Relaxed surfaces of MnMo2B4 (Immm)

Miller indices refer to the conventional cell with roughly a = 3.0 Å, b = 3.1 Å, c = 13.8 Å. A slab's termination, or an adsorbate's site, needn't be the most stable one. Unless it was free, the lattice is the bulk crystal's, which may come from another functional.

A (015) slab (40 B, 10 Mn and 20 Mo atoms), relaxed in r2SCAN:
70
Lattice="6.1363 0 0 1.5344 10.4151 0 0 0 23.5877" pbc="T T F"
B 1.537 6.395 7.299
B 4.605 6.395 7.299
B 3.071 7.015 7.443
B 6.139 7.015 7.443
B 3.068 2.435 7.497
B 6.137 2.435 7.497
Mo 1.538 8.632 7.663
Mo 4.607 8.632 7.663
B 1.534 3.091 7.81
B 4.602 3.091 7.81
Mn 3.067 4.796 7.849
Mn 6.135 4.796 7.849
Mo 1.533 0.79 7.912
Mo 4.601 0.79 7.912
B 1.534 4.158 9.331
B 4.602 4.158 9.331
B 1.534 10.392 9.369
B 4.602 10.392 9.369
Mo 1.536 6.408 9.593
Mo 4.605 6.408 9.593
Mn 3.075 2.387 9.818
Mn 6.143 2.387 9.818
Mo 3.068 8.757 9.871
Mo 6.136 8.757 9.871
B 1.535 0.648 10.078
B 4.603 0.648 10.079
B 3.066 4.788 10.104
B 6.134 4.788 10.104
B 1.532 1.738 11.43
B 4.601 1.737 11.43
B 1.537 8.036 11.452
B 4.605 8.036 11.452
Mo 1.535 4.013 11.646
Mo 4.603 4.013 11.646
Mn 0 0 11.794
Mn 3.068 0 11.794
Mo 3.068 6.402 11.942
Mo 6.136 6.402 11.942
B 3.066 2.379 12.136
B 6.134 2.379 12.136
B 3.07 8.678 12.158
B 6.138 8.678 12.158
B 1.536 5.627 13.484
B 4.604 5.627 13.484
B 3.068 9.767 13.509
B 6.136 9.767 13.509
Mo 1.534 1.658 13.717
Mo 4.603 1.658 13.717
Mn 1.528 8.028 13.769
Mn 4.596 8.028 13.769
Mo 3.066 4.007 13.995
Mo 6.134 4.007 13.995
B 3.069 0.023 14.219
B 6.137 0.023 14.219
B 3.069 6.257 14.257
B 6.137 6.257 14.257
Mn 1.535 5.619 15.739
Mn 4.603 5.619 15.739
Mo 3.07 9.625 15.676
Mo 6.138 9.625 15.676
B 3.069 7.324 15.778
B 6.137 7.324 15.778
Mo 3.064 1.783 15.924
Mo 6.132 1.783 15.924
B 1.532 3.4 16.145
B 4.6 3.4 16.145
B 1.534 7.98 16.09
B 4.602 7.98 16.091
B 3.066 4.02 16.288
B 6.134 4.02 16.288

A (112) slab (40 B, 10 Mn and 20 Mo atoms), relaxed in r2SCAN:
70
Lattice="8.3875 0 0 -3.8424 7.5187 0 0 0 23.9213" pbc="T T F"
B 7.058 2.161 7.369
B 0.943 5.92 7.369
B 1.846 1.48 7.631
B 4.119 5.239 7.631
Mo 5.504 0.54 7.688
Mo -0.611 4.3 7.688
B 0.406 2.347 7.785
B 2.679 6.106 7.785
Mn 0.025 0.068 7.874
Mn 2.298 3.827 7.874
B 3.5 1.802 8
B -2.615 5.561 8
Mo 5.161 3.366 8.104
Mo -0.954 7.125 8.104
B 0.518 3.5 9.369
B 2.79 7.26 9.369
Mo 7.213 1.969 9.647
B 3.526 2.944 9.591
Mo 1.098 5.728 9.647
B -2.589 6.704 9.591
Mn 1.701 1.507 9.948
Mn 3.974 5.266 9.948
Mo 4.584 1.028 10.095
Mo -1.531 4.788 10.095
B 8.236 0.029 10.151
B 2.121 3.788 10.151
B 5.181 3.235 10.324
B -0.934 6.994 10.324
B -0.103 1.233 11.506
B 2.17 4.992 11.506
B 2.938 0.67 11.691
Mo 0.471 3.456 11.697
B 5.211 4.429 11.691
Mo 2.743 7.216 11.697
Mn 3.367 2.973 11.961
Mn -2.748 6.732 11.961
B 1.522 1.516 12.23
Mo 6.263 2.489 12.225
B 3.795 5.275 12.23
Mo 0.148 6.249 12.225
B 4.564 0.953 12.415
B -1.551 4.713 12.415
B 1.553 2.711 13.598
B 3.825 6.47 13.598
Mo -0.123 1.158 13.826
B 4.612 2.157 13.77
Mo 2.149 4.917 13.826
B -1.503 5.917 13.77
Mn 2.759 0.679 13.974
Mn 5.032 4.439 13.974
Mo 5.636 0.218 14.275
B 3.207 3.001 14.33
Mo -0.479 3.977 14.275
B -2.908 6.761 14.33
B 6.216 2.445 14.552
B 0.101 6.205 14.552
Mo 1.572 2.58 15.817
Mo 3.845 6.339 15.817
B 0.961 0.385 15.922
B 3.234 4.144 15.922
Mn 4.436 2.118 16.047
Mn -1.679 5.878 16.047
B 6.327 3.598 16.137
B 0.212 7.358 16.137
Mo 7.345 1.646 16.233
Mo 1.23 5.405 16.233
B 2.615 0.706 16.29
B 4.887 4.466 16.29
B 5.791 0.025 16.553
B -0.324 3.785 16.553

A (110) slab (40 B, 10 Mn and 20 Mo atoms), relaxed in r2SCAN with the first 28 atoms held:
70
Lattice="7.1782 0 0 -2.6886 8.3642 0 0 0 24.4654" pbc="T T F"
Mo 4.421 0.351 10.587
Mo 2.036 1.893 10.585
B 4.411 2.653 10.588
B 0.702 3.773 10.584
Mo 3.077 4.533 10.587
Mo 0.691 6.075 10.585
B 3.066 6.835 10.588
B -0.642 7.955 10.584
Mn -0.033 0.102 11.684
B 5.65 1.926 11.686
B 0.119 2.46 11.682
Mn -1.377 4.284 11.684
B 4.306 6.108 11.686
B -1.226 6.642 11.682
B 5.067 0.613 12.784
B 1.358 1.733 12.78
Mo 3.733 2.493 12.783
Mo 1.347 4.035 12.781
B 3.722 4.795 12.784
B 0.014 5.915 12.78
Mo 2.389 6.675 12.783
Mo 0.003 8.217 12.781
B 0.774 0.42 13.877
Mn -0.721 2.244 13.88
B 4.962 4.068 13.882
B -0.57 4.602 13.877
Mn -2.065 6.426 13.88
B 3.617 8.25 13.882
B 5.734 1.806 7.474
B 0.118 2.314 7.475
Mn 5.844 4.146 7.502
B 4.39 5.988 7.474
B -1.226 6.497 7.475
Mn 4.499 8.328 7.502
B 4.998 0.413 8.158
B 1.534 1.607 8.152
B 3.654 4.596 8.158
B 0.189 5.789 8.152
Mo 3.815 2.361 8.458
Mo 1.353 3.872 8.463
Mo 2.471 6.543 8.458
Mo 0.009 8.054 8.463
B 0.805 0.355 9.521
B 4.973 3.993 9.526
B -0.539 4.537 9.521
B 3.629 8.175 9.526
Mn -0.688 2.147 9.614
Mn -2.033 6.329 9.614
Mo 4.379 0.459 14.96
Mo 2.013 2.002 14.96
B 4.408 2.764 14.99
B 0.639 3.863 14.984
Mo 3.035 4.642 14.96
Mo 0.669 6.184 14.96
B 3.063 6.947 14.99
B -0.705 8.045 14.984
Mn 7.084 0.276 16.108
Mn 5.74 4.458 16.108
B 5.619 2.037 16.284
B 0.081 2.563 16.282
B 4.274 6.219 16.284
B -1.263 6.745 16.282
Mo 2.677 0.018 17.027
Mo 3.644 2.636 17.03
Mo 1.333 4.2 17.027
Mo 2.3 6.818 17.03
B 4.872 0.703 17.19
B 1.463 1.911 17.19
B 3.528 4.885 17.19
B 0.119 6.093 17.19

A (001) slab (32 B, 8 Mn and 16 Mo atoms), relaxed in r2SCAN:
56
Lattice="6.1363 0 0 0 6.2877 0 0 0 28.2478" pbc="T T F"
Mn 0.002 0 7.54
Mn 3.07 0 7.54
B 1.533 1.485 8.145
B 4.601 1.485 8.145
B 1.533 4.802 8.145
B 4.601 4.802 8.145
B 3.066 1.665 8.926
B 6.135 1.665 8.926
B 3.066 4.623 8.926
B 6.135 4.623 8.926
Mo 1.532 3.144 9.74
Mo 4.601 3.144 9.74
Mo 1.535 0 9.89
Mo 4.603 0 9.89
Mo 0.001 1.568 11.595
Mo 3.069 1.568 11.595
Mo 0.001 4.72 11.595
Mo 3.069 4.72 11.595
B 1.537 0 12.323
B 4.605 0 12.323
B 1.536 3.144 12.277
B 4.604 3.144 12.277
B 0.006 0 13.264
B 3.074 0 13.264
B 0.003 3.144 13.258
B 3.071 3.144 13.258
Mn 1.534 1.587 14.124
Mn 4.603 1.587 14.124
Mn 1.534 4.701 14.124
Mn 4.603 4.701 14.124
B 3.063 0 14.984
B 6.131 0 14.984
B 3.066 3.144 14.99
B 6.134 3.144 14.99
B 1.532 0 15.925
B 4.6 0 15.925
B 1.533 3.144 15.97
B 4.601 3.144 15.97
Mo -0.001 1.568 16.653
Mo 3.068 1.568 16.653
Mo -0.001 4.72 16.653
Mo 3.068 4.72 16.653
Mo 1.534 0 18.358
Mo 4.602 0 18.358
Mo 1.536 3.144 18.508
Mo 4.604 3.144 18.508
B 0.002 1.665 19.322
B 3.07 1.665 19.322
B 0.002 4.623 19.322
B 3.07 4.623 19.322
B 1.536 1.485 20.103
B 4.604 1.485 20.103
B 1.536 4.802 20.103
B 4.604 4.802 20.103
Mn 3.067 0 20.708
Mn 6.135 0 20.708

A (017) slab (56 B, 14 Mn and 28 Mo atoms), relaxed in r2SCAN:
98
Lattice="6.1363 0 0 1.5344 12.9529 0 0 0 25.9704" pbc="T T F"
B 3.071 8.531 7.469
B 6.139 8.531 7.469
Mo 1.535 6.926 7.715
Mo 4.603 6.926 7.715
B 1.537 9.122 7.884
B 4.605 9.122 7.884
B 1.535 12.363 7.918
B 4.604 12.363 7.918
B 1.535 0.003 8.158
B 4.603 0.003 8.158
Mn 3.067 10.739 8.227
Mn 6.135 10.739 8.227
Mo 3.07 1.556 8.626
Mo 6.138 1.556 8.626
B 3.07 5.664 8.878
B 6.139 5.664 8.878
Mo 1.534 3.987 9.218
Mo 4.602 3.987 9.218
B 1.536 9.871 9.572
B 4.604 9.871 9.572
B 1.536 6.248 9.738
B 4.604 6.248 9.738
Mn 3.074 7.999 9.784
Mn 6.142 7.999 9.784
Mo 1.536 12.035 10.186
Mo 4.604 12.035 10.186
B 3.068 10.361 10.429
B 6.136 10.361 10.429
B 3.068 3.029 10.57
B 6.136 3.029 10.57
Mo 1.534 1.336 10.847
Mo 4.602 1.336 10.847
Mn 3.07 5.376 11.301
Mn 6.138 5.376 11.301
B 1.534 7.133 11.257
B 4.602 7.133 11.257
B 1.534 3.569 11.371
B 4.602 3.569 11.371
Mo 1.536 9.346 11.796
Mo 4.604 9.346 11.796
B 3.066 7.642 12.079
B 6.134 7.642 12.079
B 3.07 0.387 12.306
B 6.138 0.387 12.306
Mo 3.067 11.656 12.492
Mo 6.135 11.656 12.492
B 1.532 4.445 12.859
B 4.6 4.445 12.859
Mn 3.068 2.671 12.985
Mn 6.136 2.671 12.985
B 1.537 0.896 13.111
B 4.605 0.896 13.111
Mo 1.536 6.638 13.479
Mo 4.604 6.638 13.479
B 3.066 4.954 13.665
B 6.134 4.954 13.665
B 1.537 10.652 13.892
B 4.605 10.652 13.892
Mo 3.066 8.948 14.175
Mo 6.135 8.948 14.175
B 1.534 1.773 14.599
B 4.602 1.773 14.599
B 3.069 11.161 14.713
B 6.137 11.161 14.713
Mn 1.533 12.918 14.669
Mn 4.601 12.918 14.669
Mo 1.534 4.005 15.123
Mo 4.603 4.005 15.123
B 3.068 2.312 15.4
B 6.136 2.312 15.4
B 1.534 7.933 15.542
B 4.602 7.933 15.542
Mo 3.067 6.259 15.784
Mo 6.135 6.259 15.784
Mn 1.529 10.295 16.186
Mn 4.597 10.295 16.186
B 3.067 12.046 16.233
B 6.135 12.046 16.233
B 3.067 8.423 16.399
B 6.135 8.423 16.399
Mo 1.534 1.355 16.753
Mo 4.602 1.355 16.753
B 1.532 12.63 17.092
B 4.6 12.63 17.092
Mo 3.067 3.785 17.344
Mo 6.135 3.785 17.344
Mn 1.536 7.555 17.744
Mn 4.604 7.555 17.744
B 1.533 5.338 17.813
B 4.601 5.338 17.813
B 3.067 5.932 18.053
B 6.135 5.932 18.053
B 3.066 9.172 18.087
B 6.134 9.172 18.087
Mo 3.068 11.369 18.256
Mo 6.136 11.369 18.256
B 1.532 9.763 18.502
B 4.6 9.763 18.502

A (110) slab (80 B, 20 Mn and 40 Mo atoms), relaxed in r2SCAN:
140
Lattice="8.7857 0 0 -4.3924 13.6678 0 0 0 25.563" pbc="T T F"
B 1.096 1.964 7.32
B 5.489 1.964 7.32
B -1.105 4.867 7.32
B 3.288 4.867 7.32
Mo 3.269 2.555 7.489
Mo 7.662 2.555 7.489
Mo 1.073 4.277 7.49
Mo 5.466 4.277 7.49
B 0.032 0.801 8.134
B 4.425 0.801 8.134
B 2.228 6.035 8.132
B 6.62 6.035 8.132
Mn 2.177 0.032 8.5
Mn 6.57 0.032 8.5
Mn -0.009 6.799 8.487
Mn 4.384 6.799 8.487
B -2.167 7.674 8.523
B 2.226 7.674 8.523
B 0.027 12.83 8.522
B 4.419 12.83 8.522
B 1.106 8.772 9.24
B 5.499 8.772 9.24
B -1.09 11.73 9.237
B 3.303 11.73 9.237
B 3.366 1.786 9.525
B 7.759 1.786 9.525
B 1.172 5.047 9.522
B 5.565 5.047 9.522
Mo -1.081 9.301 9.509
Mo 3.312 9.301 9.509
Mo -3.279 11.204 9.514
Mo 1.113 11.204 9.514
Mo 1.162 2.531 9.551
Mo 5.555 2.531 9.551
Mo -1.037 4.306 9.556
Mo 3.355 4.306 9.556
B 2.287 0.856 10.627
B 6.68 0.856 10.627
B 0.092 5.98 10.619
B 4.485 5.98 10.619
B 0.122 7.715 10.564
B 4.515 7.715 10.564
B -2.065 12.789 10.563
B 2.328 12.789 10.563
Mn 0.094 0.033 10.673
Mn 4.487 0.033 10.673
Mn -2.11 6.796 10.668
Mn 2.283 6.796 10.668
B -0.988 8.68 11.627
B 3.405 8.68 11.627
Mo 1.223 9.342 11.643
Mo 5.616 9.342 11.643
Mo -0.969 11.161 11.65
Mo 3.424 11.161 11.65
B -3.178 11.823 11.628
B 1.215 11.823 11.628
B 1.234 1.831 11.746
B 5.627 1.831 11.746
Mo 3.42 2.523 11.712
Mo 7.813 2.523 11.712
Mo 1.223 4.315 11.716
Mo 5.616 4.315 11.716
B -0.958 5.006 11.747
B 3.435 5.006 11.747
Mn 2.357 0 12.782
Mn 6.75 0 12.782
B 0.147 0.869 12.809
B 4.54 0.869 12.809
B 2.349 5.966 12.807
B 6.742 5.966 12.807
Mn 0.161 6.834 12.782
Mn 4.554 6.834 12.782
B -2.027 7.701 12.756
B 2.366 7.701 12.756
B 0.175 12.799 12.754
B 4.567 12.799 12.754
B 1.279 8.662 13.816
B 5.672 8.662 13.816
Mo -0.902 9.352 13.847
Mo 3.491 9.352 13.847
B -0.912 11.836 13.817
B 3.48 11.836 13.817
B 3.5 1.844 13.935
B 7.892 1.844 13.935
Mo 1.29 2.506 13.913
Mo 5.683 2.506 13.913
Mo -0.902 4.325 13.92
Mo 3.491 4.325 13.92
B 1.31 4.988 13.936
B 5.703 4.988 13.936
Mo -3.098 11.145 13.851
Mo 1.294 11.145 13.851
Mn -1.962 6.871 14.895
Mn 2.431 6.871 14.895
B 0.23 7.688 14.944
B 4.623 7.688 14.944
B -1.966 12.811 14.936
B 2.427 12.811 14.936
Mn -4.165 13.635 14.89
Mn 0.227 13.635 14.89
B 2.386 0.878 15
B 6.779 0.878 15
B 0.199 5.952 14.999
B 4.592 5.952 14.999
Mo -0.792 2.463 16.049
Mo 3.601 2.463 16.049
B -0.85 8.621 16.041
B 3.543 8.621 16.041
Mo 1.359 9.361 16.007
Mo 5.752 9.361 16.007
Mo -0.84 11.136 16.012
Mo 3.553 11.136 16.012
B -3.044 11.881 16.038
B 1.348 11.881 16.038
Mo 1.402 4.366 16.054
Mo 5.795 4.366 16.054
B 1.411 1.937 16.326
B 5.804 1.937 16.326
B -0.784 4.895 16.323
B 3.609 4.895 16.323
B 0.295 0.837 17.041
B 4.688 0.837 17.041
B -1.904 5.994 17.04
B 2.488 5.994 17.04
Mn 0.331 6.869 17.076
Mn 4.724 6.869 17.076
Mn -1.855 13.636 17.063
Mn 2.538 13.636 17.063
B -1.906 7.632 17.431
B 2.487 7.632 17.431
B -4.104 12.866 17.429
B 0.289 12.866 17.429
Mo -0.752 9.39 18.073
Mo 3.641 9.39 18.073
Mo -2.947 11.112 18.074
Mo 1.446 11.112 18.074
B 1.427 8.8 18.243
B 5.819 8.8 18.243
B -0.774 11.704 18.243
B 3.618 11.704 18.243
